Relaxed crystal structures

BeCN2 (I-42d), relaxed in r2SCAN:
{"group": "I-42d", "cell": {"a": 7.723, "c": 5.052}, "sites": [["Be", "8d", 0.0525, 0.25, 0.125], ["C", "8d", 0.25, 0.0624, 0.375], ["N", "16e", 0.1977, 0.0708, 0.1477]]}

KBC2N4 (I-42d), relaxed in r2SCAN:
{"group": "I-42d", "cell": {"a": 7.919, "c": 7.12}, "sites": [["B", "4a", 0, 0, 0], ["K", "4b", 0, 0, 0.5], ["C", "8d", 0.1272, 0.25, 0.125], ["N", "16e", 0.1279, 0.0959, 0.1272]]}

KC2N3 (Imm2), relaxed in r2SCAN:
{"group": "Imm2", "cell": {"a": 4.074, "b": 8.246, "c": 8.46}, "sites": [["K", "2a", 0, 0, 0], ["N", "2a", 0, 0, 0.3385], ["C", "4d", 0, 0.139, 0.4099], ["N", "4d", 0, 0.2714, 0.4598]]}

KC2N3 (P-6), no spin, relaxed in r2SCAN:
{"group": "P-6", "cell": {"a": 9.957, "c": 3.784}, "sites": [["K", "3k", 0.3231, 0.9521, 0.5], ["C", "3j", 0.1509, 0.0943, 0], ["C", "3j", 0.3646, 0.3341, 0], ["N", "3j", 0.0595, 0.1582, 0], ["N", "3j", 0.3075, 0.1852, 0], ["N", "3j", 0.4265, 0.4701, 0]]}
